Relaxed surfaces of InRuO4 (P21/c)

Miller indices refer to the conventional cell with roughly a = 5.8 Å, b = 4.8 Å, c = 5.6 Å, beta = 109.8°. A slab's termination, or an adsorbate's site, needn't be the most stable one. Unless it was free, the lattice is the bulk crystal's, which may come from another functional.

A (11-1) slab (12 In, 48 O and 12 Ru atoms), relaxed in r2SCAN:
72
Lattice="7.3208 0 0 -1.8563 11.6022 0 0 0 23.7142" pbc="T T F"
O 5.206 2.992 7.255
O 0.617 8.793 7.256
O 6.014 5.736 7.375
O 1.425 11.537 7.375
O 6.059 0.411 8.274
Ru 5.609 4.307 8.342
O 1.47 6.212 8.274
Ru 1.021 10.109 8.342
O 2.411 2.482 8.394
O 0.169 3.599 8.402
O 3.729 5.085 8.35
O 5.143 8.283 8.394
O 2.901 9.4 8.402
O -0.86 10.886 8.35
In 0.577 1.433 8.575
In 3.309 7.234 8.575
In 4.231 1.425 8.69
Ru 1.956 4.367 8.655
In -0.357 7.226 8.69
Ru 4.688 10.168 8.655
O 5.048 3.049 9.781
O 0.46 8.85 9.781
O 6.182 5.606 9.896
O 1.594 11.407 9.896
O 2.03 4.442 10.503
O 4.762 10.243 10.503
O 0.339 1.432 10.628
O 3.071 7.233 10.629
O 3.004 1.84 11.621
O 5.736 7.641 11.621
O 5.315 0.689 11.78
O 0.727 6.49 11.78
In 1.184 2.891 11.857
In 4.844 2.891 11.857
O 4.373 5.093 11.934
Ru 2.55 5.791 11.857
Ru 6.21 5.791 11.857
In 0.256 8.692 11.857
In 3.916 8.692 11.857
O -0.216 10.894 11.934
Ru 1.622 11.592 11.857
Ru 5.282 11.592 11.857
O 6.684 3.941 12.093
O 2.096 9.742 12.093
O 2.028 4.349 13.086
O 4.761 10.15 13.086
O 0.338 1.34 13.211
O 3.07 7.141 13.211
O 3.506 0.175 13.818
O 6.238 5.976 13.818
O 4.64 2.733 13.933
O 0.051 8.534 13.934
In 5.457 4.357 15.024
In 0.868 10.158 15.025
Ru 0.411 1.414 15.059
In 1.791 4.348 15.139
Ru 3.143 7.215 15.059
In 4.523 10.149 15.14
O 2.198 2.182 15.312
O -0.043 3.3 15.32
O 4.93 7.983 15.312
O 2.689 9.101 15.32
O 5.96 0.697 15.364
Ru 4.079 1.474 15.372
O 3.629 5.37 15.441
O 1.371 6.498 15.364
Ru -0.51 7.275 15.373
O -0.959 11.172 15.44
O 3.674 0.045 16.339
O -0.914 5.847 16.339
O 4.482 2.789 16.459
O -0.107 8.59 16.459

A (11-1) slab with Cl added as an adsorbate (1 Cl, 12 In, 48 O and 12 Ru atoms, net moment 0.2 μB), relaxed in r2SCAN with the first 46 atoms held:
73
Lattice="7.3208 0 0 -1.8563 11.6022 0 0 0 23.7142" pbc="T T F"
O 5.206 2.992 6.005
O 0.617 8.793 6.006
O 6.014 5.736 6.125
O 1.425 11.537 6.125
O 6.059 0.411 7.024
O 1.47 6.212 7.024
O 2.411 2.482 7.144
Ru 5.609 4.307 7.092
O 3.729 5.085 7.1
O 5.143 8.283 7.144
Ru 1.021 10.109 7.092
O -0.86 10.886 7.1
O 0.169 3.599 7.152
O 2.901 9.4 7.152
In 0.577 1.433 7.325
In 3.309 7.234 7.325
In 4.231 1.425 7.44
Ru 1.956 4.367 7.405
In -0.357 7.226 7.44
Ru 4.688 10.168 7.405
O 5.048 3.049 8.531
O 0.46 8.85 8.531
O 6.182 5.606 8.646
O 1.594 11.407 8.646
O 2.03 4.442 9.253
O 4.762 10.243 9.253
O 0.339 1.432 9.378
O 3.071 7.233 9.379
O 3.004 1.84 10.371
O 5.736 7.641 10.371
O 5.315 0.689 10.53
O 0.727 6.49 10.53
In 1.184 2.891 10.607
In 4.844 2.891 10.607
Ru 2.55 5.791 10.607
Ru 6.21 5.791 10.607
In 0.256 8.692 10.607
In 3.916 8.692 10.607
Ru 1.622 11.592 10.607
Ru 5.282 11.592 10.607
O 4.373 5.093 10.684
O -0.216 10.894 10.684
O 6.684 3.941 10.843
O 2.096 9.742 10.843
O 2.028 4.349 11.836
O 4.761 10.15 11.836
O 0.337 1.343 11.963
O 3.052 7.096 11.954
O 3.491 0.185 12.562
O 6.247 5.966 12.551
O 4.643 2.718 12.681
O 0.014 8.542 12.667
Ru 0.405 1.413 13.809
In 5.456 4.351 13.76
In 0.846 10.163 13.751
In 1.778 4.347 13.902
O 2.672 9.108 13.881
In 4.511 10.147 13.885
O 1.329 6.479 14.046
Ru 3.123 7.222 13.982
O 4.936 7.991 13.977
O 5.952 0.69 14.112
Ru 4.074 1.472 14.124
O 2.194 2.187 14.062
O -0.048 3.304 14.07
O 3.624 5.351 14.087
Ru -0.526 7.28 14.102
O -0.972 11.167 14.194
O 3.674 0.035 15.071
O 6.36 5.864 15.065
O 4.475 2.786 15.204
O -0.096 8.582 15.184
Cl 3.128 7.369 16.273

A (11-1) slab with Cl added as an adsorbate (1 Cl, 12 In, 48 O and 12 Ru atoms), relaxed in r2SCAN with the first 46 atoms held:
73
Lattice="7.3208 0 0 -1.8563 11.6022 0 0 0 23.7142" pbc="T T F"
O 5.206 2.992 6.005
O 0.617 8.793 6.006
O 6.014 5.736 6.125
O 1.425 11.537 6.125
O 6.059 0.411 7.024
O 1.47 6.212 7.024
O 2.411 2.482 7.144
Ru 5.609 4.307 7.092
O 3.729 5.085 7.1
O 5.143 8.283 7.144
Ru 1.021 10.109 7.092
O -0.86 10.886 7.1
O 0.169 3.599 7.152
O 2.901 9.4 7.152
In 0.577 1.433 7.325
In 3.309 7.234 7.325
In 4.231 1.425 7.44
Ru 1.956 4.367 7.405
In -0.357 7.226 7.44
Ru 4.688 10.168 7.405
O 5.048 3.049 8.531
O 0.46 8.85 8.531
O 6.182 5.606 8.646
O 1.594 11.407 8.646
O 2.03 4.442 9.253
O 4.762 10.243 9.253
O 0.339 1.432 9.378
O 3.071 7.233 9.379
O 3.004 1.84 10.371
O 5.736 7.641 10.371
O 5.315 0.689 10.53
O 0.727 6.49 10.53
In 1.184 2.891 10.607
In 4.844 2.891 10.607
Ru 2.55 5.791 10.607
Ru 6.21 5.791 10.607
In 0.256 8.692 10.607
In 3.916 8.692 10.607
Ru 1.622 11.592 10.607
Ru 5.282 11.592 10.607
O 4.373 5.093 10.684
O -0.216 10.894 10.684
O 6.684 3.941 10.843
O 2.096 9.742 10.843
O 2.028 4.349 11.836
O 4.761 10.15 11.836
O 0.336 1.361 11.932
O 3.068 7.127 11.933
O 3.516 0.192 12.548
O 6.263 5.957 12.562
O 4.597 2.769 12.677
O 0.036 8.53 12.663
In 0.891 10.15 13.712
Ru 0.415 1.427 13.791
In 5.458 4.36 13.775
Ru 3.149 7.206 13.794
In 1.795 4.35 13.881
O 2.668 9.034 13.888
O 5.966 0.776 14.029
O -0.041 3.309 14.05
O 4.939 7.898 13.97
In 4.552 10.136 13.998
O -0.888 11.253 14.037
Ru 4.091 1.49 14.113
O 2.204 2.203 14.066
O 1.375 6.488 14.104
Ru -0.512 7.262 14.106
O 3.633 5.366 14.191
O 3.671 0.045 15.032
O -0.906 5.844 15.089
O 4.504 2.78 15.217
O -0.091 8.597 15.151
Cl 4.49 10.079 16.376
